Relaxed point defects in LiCu4BeMg9Ga5Te20 (I-4)

Each is one defect in a periodic cell, named by the atoms that it adds and removes. Nearby atoms may have rearranged, and its site needn't be the most stable one. Unless it was free, the lattice is the bulk crystal's, which may come from another functional.

One interstitial Be atom (Be3Cu8Ga10Li2Mg18Te40, charge +1, atomic moments summing to 0.6 μB), relaxed in r2SCAN+rVV10:
81
Lattice="0 0 12.2902 13.8947 0 0 0 13.8947 0" pbc="T T T"
Mg 4.178 1.314 0.032
Cu 8.337 2.871 0.016
Cu 2.863 5.546 0.043
Cu 10.98 8.422 0.043
Mg 9.685 12.537 0.006
Mg 12.612 4.248 0.103
Te 4.907 6.424 1.334
Te 9 7.454 1.308
Te 6.4 2.031 1.491
Te 10.361 3.468 1.49
Te 13 9.089 1.499
Te 3.545 10.465 1.463
Te 7.446 11.875 1.458
Te 11.891 13.185 1.536
Te 1.938 0.825 1.575
Te 0.923 4.85 1.608
Mg 5.541 4.215 2.95
Ga 4.194 8.414 2.947
Mg 8.314 9.671 2.895
Ga 9.726 5.518 2.991
Ga 6.959 0.002 3.071
Mg 13.874 6.992 3.095
Ga 12.48 11.157 3.094
Mg 2.785 12.574 3.117
Mg 11.157 1.382 3.196
Ga 1.373 2.793 3.212
Te 7.685 4.966 4.536
Te 6.191 8.976 4.532
Te 10.415 10.453 4.545
Te 11.755 6.029 4.62
Te 2.159 7.896 4.553
Te 8.979 0.511 4.686
Te 3.472 3.4 4.657
Te 0.596 11.865 4.695
Te 4.936 13.398 4.675
Te 13.308 2.086 4.883
Mg 2.833 5.681 6.025
Mg 8.208 2.761 6.057
Li 6.868 6.953 6.136
Mg 11.131 8.283 6.102
Cu 1.46 9.872 6.07
Mg 5.637 11.158 6.132
Cu 9.795 12.397 6.089
Be 0.012 13.854 6.068
Cu 4.123 1.435 6.187
Cu 12.465 4.13 6.338
Te 11.913 13.158 7.318
Te 2.046 0.53 7.42
Te 13.396 9.032 7.52
Te 8.9 7.808 7.648
Te 3.414 10.43 7.636
Te 6.069 2.188 7.72
Te 10.377 3.582 7.71
Te 0.605 4.975 7.657
Te 7.843 11.802 7.687
Te 4.88 6.217 7.776
Ga 10.968 1.196 9.019
Be 12.419 4.262 9.021
Mg 1.576 2.708 9.063
Mg 12.525 11.144 9.087
Ga 2.744 12.488 9.102
Mg 6.918 0.014 9.249
Ga 0.147 7.14 9.173
Ga 5.531 4.206 9.326
Mg 9.493 5.719 9.277
Ga 8.328 9.767 9.283
Mg 4.208 8.386 9.36
Te 13.089 2.321 10.443
Te 11.923 6.286 10.579
Te 10.429 10.33 10.748
Te 0.71 12.001 10.687
Te 4.75 13.017 10.721
Te 8.992 0.865 10.836
Te 3.499 3.558 10.835
Te 2.045 7.537 10.9
Te 7.479 4.916 10.985
Te 6.409 9.005 10.96
Li 13.828 0.226 12.176
Cu 5.522 11.061 12.231
Be 6.936 6.955 12.287
Mg 1.301 9.826 12.28

One interstitial Ga atom (Be2Cu8Ga11Li2Mg18Te40, charge +3), relaxed in r2SCAN+rVV10:
81
Lattice="0 0 12.2902 13.8947 0 0 0 13.8947 0" pbc="T T T"
Mg 12.585 4.149 0.018
Be 6.942 6.949 0.014
Cu 10.97 8.416 0.038
Mg 4.279 1.016 0.24
Mg 1.22 9.964 0.246
Te 4.851 6.37 1.219
Te 8.972 7.485 1.348
Te 7.475 11.911 1.437
Te 6.49 2.017 1.451
Te 10.377 3.455 1.518
Te 0.966 4.788 1.457
Te 3.577 10.467 1.502
Te 1.967 0.689 1.601
Te 12.922 9.1 1.596
Te 11.897 13.127 1.61
Mg 5.589 4.208 2.886
Ga 4.159 8.336 2.902
Mg 8.31 9.716 2.92
Ga 9.705 5.513 2.975
Mg 0.01 6.921 2.998
Ga 7.02 0.013 3.083
Ga 1.474 2.766 3.11
Mg 11.182 1.371 3.203
Ga 12.417 11.133 3.207
Mg 2.772 12.505 3.262
Te 7.687 4.93 4.54
Te 2.133 7.848 4.53
Te 6.157 8.908 4.479
Te 3.532 3.393 4.606
Te 11.776 6.053 4.563
Te 9.014 0.514 4.706
Te 10.358 10.478 4.66
Te 4.991 13.385 4.678
Te 13.425 2.053 4.786
Te 0.529 11.836 4.801
Cu 12.37 4.01 5.981
Mg 2.746 5.618 5.985
Cu 4.136 1.422 6.136
Mg 8.385 2.786 6.109
Li 6.909 6.953 6.083
Mg 11.002 8.219 6.106
Cu 1.413 9.796 6.078
Mg 5.674 11.111 6.071
Be 0.023 13.876 6.11
Cu 9.811 12.46 6.188
Te 2.088 0.502 7.398
Te 11.875 13.361 7.432
Te 13.307 8.972 7.472
Te 3.421 10.411 7.545
Te 6.129 2.132 7.62
Te 10.573 3.507 7.685
Te 7.847 11.705 7.679
Te 0.629 4.932 7.805
Te 8.858 7.656 7.76
Te 4.767 6.153 7.979
Mg 12.451 11.142 9.018
Ga 11.148 1.376 9.108
Ga 2.771 12.442 9.053
Mg 1.329 2.452 9.15
Ga 13.651 7.132 9.238
Mg 7 13.866 9.171
Mg 9.713 5.575 9.34
Ga 8.374 9.72 9.311
Ga 5.768 4.008 9.361
Mg 4.259 8.605 9.421
Ga 2.66 5.492 9.454
Te 0.747 11.803 10.578
Te 4.801 12.993 10.639
Te 9.117 0.884 10.698
Te 13.109 1.94 10.756
Te 3.57 3.319 10.786
Te 1.918 7.692 10.819
Te 10.434 10.367 10.769
Te 11.828 6.432 10.923
Te 7.573 4.9 11.017
Te 6.452 9.017 11.012
Cu 2.833 5.525 12.011
Cu 5.531 11.098 12.238
Cu 8.441 2.822 12.253
Mg 9.729 12.586 12.288
Li 0.002 13.764 12.254

Te in place of one Li atom (Be2Cu8Ga10LiMg18Te41, charge -1), loosely relaxed in r2SCAN+rVV10:
80
Lattice="0 0 12.2902 13.8947 0 0 0 13.8947 0" pbc="T T T"
Mg 4.152 1.32 0.015
Cu 2.875 5.52 0.047
Cu 11.106 8.394 0.045
Mg 12.804 4.106 0.147
Mg 9.825 12.587 0.071
Te 4.949 6.393 1.307
Te 9.037 7.474 1.308
Te 6.439 1.979 1.432
Te 7.496 11.865 1.417
Te 10.427 3.416 1.471
Te 3.547 10.391 1.501
Te 12.096 13.122 1.53
Te 13.043 9.088 1.617
Te 2.136 0.716 1.796
Te 1.024 4.891 1.756
Mg 5.497 4.153 2.891
Ga 9.726 5.476 2.93
Mg 8.32 9.663 2.899
Ga 4.214 8.336 2.973
Mg 11.204 1.288 3.135
Ga 6.924 13.844 3.051
Mg 0.017 7 3.207
Ga 12.448 11.149 3.163
Ga 1.469 2.766 3.28
Mg 2.764 12.381 3.3
Te 7.634 4.964 4.433
Te 6.22 8.953 4.55
Te 8.965 0.456 4.622
Te 11.712 6.025 4.598
Te 2.22 7.877 4.643
Te 10.382 10.403 4.6
Te 3.538 3.394 4.746
Te 4.942 13.347 4.739
Te 13.327 2.026 4.843
Te 0.521 11.827 4.864
Mg 8.021 2.701 5.924
Cu 9.736 12.373 6.094
Cu 12.446 4.079 6.162
Mg 2.829 5.658 6.178
Li 7.051 6.948 6.154
Mg 11.136 8.246 6.161
Cu 1.437 9.809 6.18
Mg 5.624 11.096 6.176
Be 13.874 13.882 6.166
Cu 4.042 1.369 6.261
Te 10.222 3.435 7.362
Te 11.799 13.193 7.402
Te 1.968 0.541 7.565
Te 0.59 4.917 7.575
Te 13.382 8.925 7.621
Te 3.412 10.413 7.697
Te 7.841 11.671 7.723
Te 6.031 2.109 7.752
Te 5.026 6.2 7.752
Te 9.044 7.619 7.83
Ga 10.711 1.227 8.8
Mg 12.552 11.095 9.15
Ga 0.022 6.897 9.227
Ga 2.637 12.425 9.194
Mg 6.839 13.787 9.236
Mg 1.326 2.683 9.289
Ga 5.602 4.192 9.344
Ga 8.402 9.655 9.347
Mg 9.871 5.418 9.367
Mg 4.214 8.305 9.352
Te 12.441 2.753 9.869
Te 8.983 0.792 10.724
Te 3.532 3.569 10.794
Te 2.036 7.455 10.84
Te 10.44 10.356 10.824
Te 0.673 11.931 10.803
Te 4.698 12.97 10.766
Te 11.973 6.419 10.945
Te 7.597 4.885 10.959
Te 6.413 8.96 10.969
Te 0.206 1.667 11.811
Cu 8.415 2.816 12.26
Be 7.01 6.918 12.278
Mg 1.301 9.706 12.263
Cu 5.527 11.016 12.262

Te in place of one Li atom (Be2Cu8Ga10LiMg18Te41, charge -3), loosely relaxed in r2SCAN+rVV10:
80
Lattice="0 0 12.2902 13.8947 0 0 0 13.8947 0" pbc="T T T"
Mg 4.171 1.385 0.012
Mg 9.849 12.663 0.059
Te 12.295 13.523 0.889
Te 4.891 6.41 1.274
Te 9.028 7.527 1.265
Te 13.128 8.985 1.35
Te 7.378 12.047 1.262
Te 6.444 2.106 1.408
Te 3.481 10.436 1.416
Te 1.983 0.736 1.47
Te 10.394 3.432 1.527
Te 0.915 4.74 1.513
Mg 8.399 9.894 2.708
Mg 5.562 4.253 2.921
Ga 9.727 5.541 2.919
Mg 13.878 6.93 2.942
Ga 4.098 8.38 2.915
Te 11.002 11.874 2.864
Ga 6.962 0.073 3.027
Mg 11.232 1.036 3.008
Ga 1.436 2.674 3.085
Mg 2.773 12.562 3.116
Ga 12.668 9.993 3.977
Te 6.175 9.016 4.311
Te 7.685 5.05 4.513
Te 11.743 6.057 4.536
Te 2.09 7.872 4.542
Te 3.476 3.424 4.586
Te 4.973 13.39 4.639
Te 8.946 0.651 4.662
Te 13.325 1.981 4.708
Te 0.719 11.906 4.809
Te 9.512 10.375 5.135
Mg 11.28 8.447 5.937
Cu 12.5 4.055 6.009
Mg 5.82 11.142 6.044
Cu 4.116 1.444 6.106
Mg 8.266 2.873 6.095
Mg 2.795 5.678 6.065
Li 7.082 7.171 6.085
Be 0.067 13.876 6.082
Cu 1.536 9.871 6.166
Cu 9.601 12.671 6.329
Te 2.067 0.609 7.426
Te 11.856 13.334 7.413
Te 0.548 4.956 7.497
Te 10.521 3.492 7.577
Te 5.014 6.262 7.633
Te 13.443 9.027 7.615
Te 3.579 10.449 7.589
Te 6.063 2.218 7.656
Te 9.118 7.721 7.778
Te 7.72 11.867 7.934
Mg 1.387 2.792 9.025
Ga 2.747 12.484 9.032
Ga 11.198 1.43 9.071
Mg 12.576 11.209 9.132
Ga 5.55 4.257 9.25
Ga 0.022 6.959 9.153
Mg 6.881 0.16 9.34
Mg 9.738 5.539 9.314
Mg 4.257 8.364 9.278
Ga 8.434 9.73 9.332
Te 13.225 1.958 10.621
Te 9.14 0.95 10.679
Te 3.488 3.575 10.71
Te 2.073 7.471 10.729
Te 0.801 12.051 10.671
Te 4.71 13.083 10.708
Te 11.937 6.336 10.777
Te 10.474 10.385 10.817
Te 7.513 4.943 10.924
Te 6.418 9.014 10.943
Mg 1.317 9.76 12.103
Cu 8.445 2.907 12.231
Mg 12.602 4.08 12.242
Cu 11.096 8.311 12.211
Cu 5.428 11.073 12.173
Cu 2.846 5.529 12.255
Be 6.962 6.979 12.272

Te in place of one Li atom (Be2Cu8Ga10LiMg18Te41, charge -2, atomic moments summing to 0.6 μB), loosely relaxed in r2SCAN+rVV10:
80
Lattice="0 0 12.2902 13.8947 0 0 0 13.8947 0" pbc="T T T"
Mg 4.181 1.342 0.014
Cu 2.856 5.536 0.002
Te 12.235 13.864 0.629
Te 4.903 6.423 1.303
Te 9.003 7.559 1.285
Te 7.427 11.999 1.318
Te 6.439 2.065 1.431
Te 13.076 8.919 1.376
Te 3.493 10.449 1.439
Te 1.962 0.71 1.457
Te 10.358 3.475 1.512
Te 0.911 4.725 1.518
Te 11.181 12.168 2.576
Mg 8.439 9.874 2.825
Mg 5.568 4.233 2.923
Ga 9.71 5.574 2.919
Ga 4.179 8.413 2.93
Ga 6.969 0.041 3.048
Mg 11.22 1.152 2.988
Mg 0.053 6.906 2.983
Ga 1.443 2.655 3.079
Mg 2.76 12.571 3.123
Ga 12.686 10.29 3.753
Te 6.241 9.046 4.396
Te 7.689 5.032 4.516
Te 11.768 6.052 4.522
Te 2.159 7.883 4.549
Te 3.467 3.424 4.578
Te 4.947 13.399 4.646
Te 8.965 0.591 4.676
Te 13.334 1.973 4.707
Te 0.737 11.896 4.89
Te 10.093 10.259 5.005
Cu 12.505 4.047 6.001
Be 0.052 0.004 6.123
Cu 4.089 1.455 6.106
Mg 8.248 2.831 6.078
Mg 2.785 5.66 6.071
Li 6.988 7.094 6.098
Mg 5.669 11.147 6.081
Cu 1.529 9.819 6.186
Cu 9.735 12.526 6.206
Mg 11.171 8.118 6.268
Te 11.865 13.339 7.431
Te 2.072 0.594 7.452
Te 10.502 3.503 7.539
Te 0.539 4.949 7.503
Te 6.036 2.229 7.638
Te 13.424 8.997 7.619
Te 4.96 6.241 7.681
Te 3.519 10.413 7.666
Te 7.791 11.768 7.753
Te 8.949 7.646 7.852
Ga 11.149 1.45 9.04
Mg 1.44 2.801 9.023
Mg 12.585 11.208 9.136
Ga 2.743 12.481 9.087
Mg 6.883 0.067 9.16
Ga 0.029 6.937 9.175
Ga 5.542 4.238 9.28
Mg 4.239 8.331 9.341
Ga 8.396 9.737 9.343
Mg 9.71 5.473 9.351
Te 9.046 0.977 10.59
Te 13.186 2.057 10.557
Te 0.783 12.073 10.714
Te 4.77 13.064 10.684
Te 3.492 3.569 10.757
Te 11.904 6.364 10.773
Te 2.039 7.478 10.79
Te 10.455 10.41 10.796
Te 7.488 4.936 10.964
Te 6.403 9.03 10.97
Cu 8.412 2.879 12.235
Cu 11.043 8.334 12.198
Mg 1.296 9.786 12.156
Cu 5.456 11.099 12.219
Mg 9.8 12.734 12.248
Mg 12.579 4.127 12.258
Be 6.956 6.993 12.286

Te in place of one Cu atom (Be2Cu7Ga10Li2Mg18Te41, charge +1), loosely relaxed in r2SCAN+rVV10:
80
Lattice="0 0 12.2902 13.8947 0 0 0 13.8947 0" pbc="T T T"
Li 0.014 0.008 0
Mg 12.593 4.194 0.007
Cu 2.861 5.496 0.041
Cu 11.014 8.364 0.041
Mg 4.207 1.429 0.148
Be 7.022 6.809 0.094
Mg 9.684 12.573 0.09
Te 4.917 6.37 1.334
Te 8.989 7.515 1.373
Te 6.499 2.02 1.506
Te 10.369 3.487 1.495
Te 7.455 11.943 1.531
Te 2.006 0.756 1.618
Te 0.909 4.788 1.57
Te 12.953 9.104 1.583
Te 11.907 13.158 1.595
Te 3.197 10.334 1.784
Mg 8.378 9.773 2.948
Mg 5.605 4.187 2.986
Ga 9.719 5.535 2.991
Ga 7.07 0.026 3.144
Mg 0.024 6.955 3.059
Ga 4.247 8.242 3.08
Mg 11.145 1.4 3.174
Ga 1.404 2.773 3.189
Ga 12.484 11.16 3.172
Mg 2.791 12.673 3.346
Te 3.484 3.419 4.636
Te 7.717 4.963 4.579
Te 11.774 6.026 4.561
Te 2.166 7.812 4.634
Te 6.252 8.957 4.559
Te 10.448 10.5 4.672
Te 9.037 0.567 4.767
Te 13.316 2.058 4.795
Te 0.554 11.868 4.822
Te 5.027 13.427 4.751
Be 13.854 0.023 6.103
Cu 12.443 4.082 6.125
Mg 11.22 8.253 6.091
Cu 1.422 9.811 6.112
Mg 5.652 11.134 6.128
Cu 4.095 1.468 6.181
Mg 8.271 2.798 6.174
Mg 2.742 5.582 6.178
Li 6.941 6.951 6.194
Cu 9.828 12.471 6.196
Te 1.978 0.628 7.391
Te 11.873 13.347 7.49
Te 0.488 4.924 7.607
Te 13.401 8.968 7.62
Te 3.412 10.46 7.602
Te 6.046 2.204 7.72
Te 10.487 3.478 7.673
Te 4.891 6.215 7.748
Te 9.054 7.671 7.683
Te 7.859 11.718 7.705
Ga 2.603 12.531 8.959
Ga 11.173 1.418 9.129
Mg 1.38 2.774 9.107
Mg 12.51 11.149 9.095
Mg 7.075 0.051 9.15
Ga 13.869 6.928 9.221
Ga 8.558 9.704 9.229
Ga 5.531 4.234 9.332
Mg 4.087 8.383 9.339
Mg 9.722 5.559 9.358
Te 4.646 13.334 10.477
Te 9.158 0.862 10.744
Te 13.167 2.017 10.71
Te 6.583 8.57 10.664
Te 0.752 11.9 10.684
Te 3.478 3.535 10.8
Te 1.984 7.42 10.849
Te 10.462 10.379 10.839
Te 11.875 6.434 10.859
Te 7.536 4.843 10.976
Te 4.776 10.69 11.639
Mg 1.205 9.662 12.222
Cu 8.421 2.804 12.264

Te in place of one Mg atom (Be2Cu8Ga10Li2Mg17Te41, charge +2), relaxed in r2SCAN+rVV10:
80
Lattice="0 0 12.2902 13.8947 0 0 0 13.8947 0" pbc="T T T"
Li 0.008 0.004 0.006
Mg 12.591 4.184 0
Cu 2.844 5.5 0.022
Be 6.962 6.944 0.002
Cu 11.049 8.372 0.043
Mg 1.298 9.702 0.006
Mg 9.704 12.605 0.01
Te 4.907 6.37 1.299
Te 8.99 7.5 1.325
Te 6.436 2.019 1.427
Te 10.363 3.472 1.492
Te 3.539 10.423 1.492
Te 7.445 11.888 1.455
Te 2.03 0.743 1.606
Te 0.904 4.779 1.571
Te 12.992 9.118 1.578
Te 11.88 13.16 1.598
Mg 5.572 4.188 2.934
Ga 4.095 8.307 2.897
Mg 8.42 9.733 2.894
Ga 7.017 0.037 3.035
Ga 9.711 5.53 2.96
Mg 13.873 6.933 3.061
Mg 11.142 1.399 3.196
Ga 1.402 2.748 3.172
Ga 12.462 11.153 3.159
Mg 2.678 12.47 3.168
Te 6.25 8.738 4.412
Te 7.692 4.952 4.523
Te 3.486 3.413 4.625
Te 11.728 6.039 4.574
Te 2.147 7.813 4.58
Te 4.865 13.547 4.625
Te 8.957 0.532 4.714
Te 10.422 10.484 4.662
Te 13.337 2.044 4.815
Te 0.525 11.863 4.814
Be 13.886 0.012 6.129
Mg 8.265 2.8 6.144
Cu 12.456 4.089 6.112
Mg 11.162 8.249 6.128
Cu 1.355 9.779 6.068
Cu 4.077 1.501 6.215
Mg 2.755 5.607 6.161
Li 6.979 6.877 6.232
Te 5.689 11.096 6.153
Cu 9.852 12.486 6.158
Te 2.021 0.581 7.462
Te 11.87 13.356 7.486
Te 10.484 3.489 7.64
Te 0.502 4.94 7.589
Te 13.377 8.963 7.622
Te 6.053 2.212 7.712
Te 4.921 6.201 7.75
Te 8.991 7.704 7.749
Te 3.225 10.364 7.696
Te 8.056 11.828 7.864
Ga 11.149 1.441 9.115
Mg 1.37 2.782 9.101
Mg 12.498 11.151 9.092
Ga 2.719 12.568 9.142
Ga 0.002 6.931 9.227
Mg 6.914 0.106 9.267
Ga 5.524 4.217 9.349
Mg 9.721 5.554 9.357
Mg 4.212 8.269 9.399
Ga 8.41 9.634 9.386
Te 9.121 0.91 10.722
Te 13.15 2.008 10.694
Te 0.742 11.872 10.687
Te 4.784 12.976 10.709
Te 3.466 3.527 10.796
Te 11.89 6.435 10.849
Te 10.445 10.37 10.827
Te 2.004 7.463 10.852
Te 7.507 4.917 10.965
Te 6.398 8.991 10.974
Mg 4.185 1.303 12.281
Cu 8.392 2.868 12.253
Cu 5.513 11.034 12.26

Te in place of one Mg atom (Be2Cu8Ga10Li2Mg17Te41, charge +1, atomic moments summing to 0.6 μB), loosely relaxed in r2SCAN+rVV10:
80
Lattice="0 0 12.2902 13.8947 0 0 0 13.8947 0" pbc="T T T"
Li 0.001 0.004 0.015
Mg 12.578 4.19 0.002
Be 6.95 6.939 -0.001
Mg 9.681 12.593 0.026
Cu 11.059 8.359 0.053
Te 4.887 6.335 1.272
Te 8.99 7.491 1.316
Te 6.438 2.043 1.392
Te 10.365 3.473 1.51
Te 3.522 10.4 1.489
Te 7.43 11.883 1.483
Te 2.022 0.733 1.622
Te 0.893 4.778 1.567
Te 12.987 9.112 1.597
Te 11.864 13.159 1.608
Mg 5.558 4.18 2.932
Ga 4.062 8.262 2.879
Mg 8.333 9.683 2.929
Ga 6.964 0.068 3.027
Ga 9.691 5.533 2.97
Mg 13.854 6.919 3.072
Mg 11.116 1.388 3.219
Ga 1.397 2.749 3.175
Ga 12.429 11.147 3.18
Mg 2.664 12.438 3.181
Te 6.188 8.631 4.387
Te 7.681 4.918 4.537
Te 3.471 3.424 4.636
Te 11.706 6.045 4.593
Te 2.117 7.817 4.579
Te 4.833 13.565 4.603
Te 8.931 0.505 4.723
Te 10.375 10.483 4.67
Te 13.329 2.045 4.816
Te 0.502 11.853 4.828
Te 6.219 11.257 5.748
Be 0.015 0.023 6.139
Cu 12.454 4.09 6.118
Mg 11.17 8.274 6.145
Cu 1.431 9.813 6.117
Cu 4.061 1.511 6.234
Mg 8.269 2.77 6.155
Mg 2.755 5.629 6.161
Cu 9.871 12.481 6.203
Li 6.973 6.847 6.253
Te 2.031 0.559 7.482
Te 11.898 13.367 7.492
Te 10.481 3.486 7.649
Te 0.503 4.942 7.592
Te 13.403 8.98 7.619
Te 3.419 10.425 7.578
Te 6.051 2.207 7.723
Te 4.903 6.214 7.778
Te 8.984 7.735 7.753
Te 8.099 11.867 7.979
Ga 11.146 1.432 9.126
Mg 1.363 2.764 9.085
Mg 12.499 11.151 9.11
Ga 2.739 12.455 9.091
Ga 0.007 6.944 9.224
Mg 6.89 0.109 9.313
Ga 5.507 4.218 9.35
Mg 9.711 5.574 9.34
Mg 4.178 8.371 9.343
Ga 8.394 9.652 9.421
Te 9.124 0.918 10.745
Te 13.147 2.015 10.703
Te 0.744 11.881 10.692
Te 4.756 12.97 10.725
Te 3.448 3.508 10.787
Te 11.886 6.436 10.84
Te 2.01 7.468 10.842
Te 7.506 4.923 10.949
Te 10.452 10.36 10.855
Te 6.377 8.983 10.985
Cu 8.409 2.895 12.248
Mg 4.171 1.293 12.285
Cu 2.821 5.487 12.283
Mg 1.277 9.702 12.287
Cu 5.508 11.036 12.271

Li in place of one Te atom (Be2Cu8Ga10Li3Mg18Te39, charge +3), relaxed in r2SCAN+rVV10:
80
Lattice="0 0 12.2902 13.8947 0 0 0 13.8947 0" pbc="T T T"
Cu 8.33 2.832 0.021
Mg 12.542 4.239 0.048
Be 7.027 6.953 0.001
Cu 11.065 8.42 0.041
Mg 1.324 9.698 0.021
Cu 5.569 10.993 0.007
Cu 2.923 5.587 0.06
Li 0.386 0.099 0.192
Mg 9.655 12.571 0.152
Te 4.994 6.38 1.321
Te 9.026 7.533 1.344
Te 10.331 3.507 1.499
Te 3.56 10.414 1.491
Te 7.448 11.848 1.531
Te 6.452 2.017 1.612
Te 0.944 4.788 1.561
Te 13.018 9.131 1.57
Te 12.012 13.214 1.551
Ga 4.26 8.321 2.92
Mg 5.587 4.257 3.009
Ga 9.698 5.562 2.989
Mg 8.347 9.67 3.015
Mg 11.069 1.413 3.149
Mg 0.004 6.993 3.08
Ga 12.474 11.138 3.15
Ga 6.959 13.83 3.159
Ga 1.223 3.265 3.62
Mg 3.043 11.502 3.959
Te 2.216 7.853 4.54
Te 7.716 4.988 4.602
Te 11.756 6.058 4.568
Te 6.167 9.022 4.583
Te 8.981 0.517 4.741
Te 3.509 3.42 4.746
Te 10.445 10.521 4.656
Te 4.896 13.41 4.737
Te 0.483 11.941 4.825
Te 13.253 2 4.864
Cu 1.547 9.89 6
Cu 12.49 4.127 6.119
Mg 11.203 8.284 6.127
Mg 8.267 2.785 6.164
Mg 2.817 5.715 6.236
Li 7.051 7.045 6.174
Mg 5.748 11.219 6.231
Cu 9.903 12.495 6.198
Be 0.039 0.02 6.253
Cu 4.129 1.441 6.281
Te 2.058 0.597 7.517
Te 13.526 8.9 7.506
Te 10.507 3.546 7.648
Te 0.557 4.923 7.609
Te 3.456 10.459 7.632
Te 11.904 13.353 7.581
Te 5.026 6.267 7.747
Te 7.97 11.738 7.73
Te 6.087 2.182 7.786
Te 9.067 7.749 7.785
Mg 12.599 10.969 8.999
Ga 11.125 1.52 9.111
Mg 1.406 2.776 9.122
Ga 2.762 12.512 9.099
Ga 0.048 6.935 9.225
Mg 7.023 13.85 9.2
Ga 5.564 4.275 9.325
Mg 9.738 5.61 9.39
Mg 4.252 8.364 9.362
Ga 8.445 9.731 9.362
Te 0.755 11.915 10.723
Te 4.828 12.916 10.715
Te 9.154 0.884 10.783
Te 13.181 2.032 10.769
Te 3.473 3.598 10.813
Te 2.058 7.483 10.841
Te 10.521 10.448 10.83
Li 12.089 13.288 10.824
Te 11.933 6.479 10.858
Te 7.539 4.898 10.983
Te 6.462 8.991 10.972
Mg 4.827 1.483 11.831

Li in place of one Te atom (Be2Cu8Ga10Li3Mg18Te39, charge -3), relaxed in r2SCAN+rVV10:
80
Lattice="0 0 12.2902 13.8947 0 0 0 13.8947 0" pbc="T T T"
Cu 11.088 8.387 0.011
Cu 2.777 5.428 0.092
Li 0.85 0.524 0.258
Mg 3.972 0.664 0.532
Te 4.939 6.291 1.274
Te 9.047 7.507 1.342
Te 6.393 1.912 1.394
Te 7.561 11.891 1.422
Te 10.386 3.473 1.491
Te 13.064 9.203 1.506
Te 3.621 10.368 1.471
Te 12.094 13.317 1.534
Te 0.722 5.076 1.631
Ga 1.425 2.453 2.313
Mg 2.86 12.824 2.692
Mg 5.519 4.072 2.925
Ga 4.217 8.272 2.9
Mg 8.398 9.718 2.915
Ga 9.705 5.509 2.986
Ga 12.568 11.238 3.116
Ga 6.953 13.891 3.083
Li 0.226 0.306 3.18
Mg 13.797 7.108 3.175
Mg 11.133 1.464 3.293
Te 3.3 3.262 4.327
Te 7.673 4.886 4.502
Te 6.246 8.962 4.457
Te 2.177 7.859 4.563
Te 10.502 10.54 4.593
Te 4.9 13.313 4.617
Te 8.955 0.52 4.713
Te 11.69 6.081 4.674
Te 0.702 11.962 4.714
Te 13.275 2.084 4.921
Mg 2.804 5.493 5.936
Cu 4.085 1.453 6.024
Li 7.019 6.976 6.063
Cu 1.495 9.852 6.063
Mg 5.637 11.107 6.076
Be 13.847 0.07 6.201
Mg 8.133 2.734 6.202
Mg 11.171 8.346 6.178
Cu 9.833 12.47 6.177
Cu 12.436 4.139 6.266
Te 2.05 0.601 7.485
Te 4.935 6.235 7.46
Te 11.858 13.291 7.547
Te 0.618 4.862 7.63
Te 13.451 9.025 7.599
Te 3.432 10.462 7.629
Te 5.914 2.23 7.683
Te 10.399 3.474 7.671
Te 9.002 7.733 7.74
Te 7.844 11.733 7.669
Mg 6.871 0.09 9.054
Ga 11.069 1.41 9.145
Mg 4.272 8.247 9.133
Ga 2.805 12.526 9.129
Ga 0.106 6.936 9.17
Mg 12.619 11.174 9.204
Mg 1.398 2.687 9.291
Ga 8.362 9.729 9.317
Mg 9.65 5.562 9.384
Ga 4.906 4.265 9.62
Te 9.009 0.888 10.693
Te 13.038 1.987 10.74
Te 11.915 6.481 10.738
Te 4.885 12.953 10.68
Te 2.15 7.394 10.767
Te 10.444 10.398 10.806
Te 0.834 12.015 10.812
Te 7.496 4.902 10.941
Te 6.41 8.915 10.916
Te 2.846 2.879 11.646
Mg 1.449 9.677 12.206
Cu 5.595 10.983 12.219
Cu 8.363 2.878 12.277
Mg 12.612 4.278 12.267
Be 7.034 6.866 12.27
Mg 9.798 12.673 12.281

Li in place of one Te atom (Be2Cu8Ga10Li3Mg18Te39, charge +2, atomic moments summing to 0.5 μB), relaxed in r2SCAN+rVV10:
80
Lattice="0 0 12.2902 13.8947 0 0 0 13.8947 0" pbc="T T T"
Cu 8.378 2.859 0.032
Be 7.008 6.947 0.01
Cu 11.069 8.418 0.045
Mg 1.313 9.713 0.031
Cu 5.554 11.003 0.003
Mg 12.605 4.291 0.066
Cu 2.866 5.602 0.057
Mg 9.659 12.583 0.169
Li 0.424 0.219 0.336
Te 4.98 6.351 1.324
Te 9.021 7.528 1.346
Te 10.378 3.505 1.516
Te 3.553 10.415 1.505
Te 7.442 11.845 1.527
Te 6.482 2.025 1.595
Te 0.954 4.783 1.582
Te 13.021 9.105 1.593
Te 12 13.221 1.573
Ga 4.254 8.306 2.907
Ga 9.717 5.558 2.994
Mg 8.342 9.667 3.019
Ga 1.424 2.59 3.092
Mg 5.575 4.225 3.054
Mg 0.032 6.93 3.089
Mg 11.13 1.43 3.229
Ga 12.482 11.134 3.154
Ga 6.941 13.834 3.156
Mg 3.057 11.405 4.03
Te 3.456 3.386 4.639
Te 7.728 4.999 4.602
Te 11.756 6.076 4.589
Te 2.22 7.866 4.554
Te 6.153 9.035 4.587
Te 8.969 0.52 4.735
Te 10.435 10.538 4.661
Te 4.869 13.41 4.72
Te 0.481 11.967 4.812
Te 13.317 2.05 4.851
Cu 1.532 9.915 6.001
Cu 12.488 4.132 6.127
Mg 2.792 5.626 6.141
Mg 11.193 8.305 6.133
Be 13.887 0.077 6.215
Cu 4.117 1.494 6.231
Mg 8.257 2.785 6.159
Li 7.02 7.047 6.178
Mg 5.756 11.255 6.229
Cu 9.889 12.512 6.222
Te 2.05 0.611 7.491
Te 13.515 8.939 7.52
Te 10.504 3.529 7.642
Te 0.553 4.94 7.607
Te 3.453 10.494 7.629
Te 11.905 13.352 7.601
Te 4.982 6.221 7.715
Te 6.079 2.169 7.773
Te 9.046 7.764 7.785
Te 7.954 11.769 7.767
Mg 12.622 11.004 9.049
Ga 11.144 1.521 9.126
Mg 1.41 2.785 9.11
Ga 2.747 12.55 9.105
Ga 0.068 6.956 9.22
Mg 7.011 13.893 9.248
Ga 5.567 4.25 9.319
Mg 4.255 8.355 9.309
Mg 9.741 5.609 9.373
Ga 8.436 9.741 9.377
Te 4.807 12.951 10.74
Te 9.171 0.898 10.799
Te 13.192 2.059 10.78
Te 3.471 3.61 10.813
Te 11.931 6.492 10.835
Te 2.075 7.526 10.826
Te 10.515 10.453 10.846
Te 0.766 11.981 10.784
Li 12.121 13.331 10.88
Te 7.542 4.903 10.975
Te 6.441 8.988 10.967
Mg 4.667 1.468 11.975
